Computed properties of CuCd4As3 (P-6m2)

CuCd4As3 was modelled from CuZn4As3 (P-6m2; itself a randomly generated crystal) by replacing Zn by Cd.

PBEsol: plane-wave DFT (GPAW), gave the structure
PET-OMat-S: machine-learned potential, relaxed for itself

Computing times, on virtual CPUs of a shared server
Method | k-points | One run
PBEsol (GPAW) | 10×10×5 | 2.3 min on 2 CPUs
PET-OMat-S | n/a | under 1 s on 1 CPU
One run is the wall time to compute the 8-atom cell from scratch, at fixed geometry with those k-points, plus any analysis of its bands, orbitals and charges, which differs between methods.

A machine-learned potential finds that this structure, once disturbed, distorts and gains at least 24 meV per atom. The density of states is a broadened average over interpolated bands, and can be 20% or more from the value at the Fermi level itself.

The crystal is hexagonal (P-6m2). Its primitive cell in JSON:
{"lattice_angstrom": [[4.7061, 0.0, 0.0], [-2.3531, 4.0756, 0.0], [0.0, 0.0, 8.8662]], "species": ["Cu", "Cd", "Cd", "Cd", "Cd", "As", "As", "As"], "fractional": [[0.6667, 0.3333, 0.5], [0.0, 0.0, 0.0], [0.3333, 0.6667, 0.1896], [0.0, 0.0, 0.5], [0.3333, 0.6667, 0.8104], [0.6667, 0.3333, 0.1456], [0.3333, 0.6667, 0.5], [0.6667, 0.3333, 0.8544]]}

At 0 K, PET-OMat-S finds it unstable, with imaginary vibration in a supercell of 32 atoms (down to 43i cm⁻¹). In PBEsol it is unstable against its elements.

Property | Method and value
Formation energy (eV/atom) | PBEsol gives 0.134, PET-OMat-S gives 0.103
Volume per atom (Å³) | PBEsol gives 21.26, PET-OMat-S gives 23.04
Density of states at E_F (states/eV per atom) | PBEsol gives 0.32

It has no band gap in PBEsol.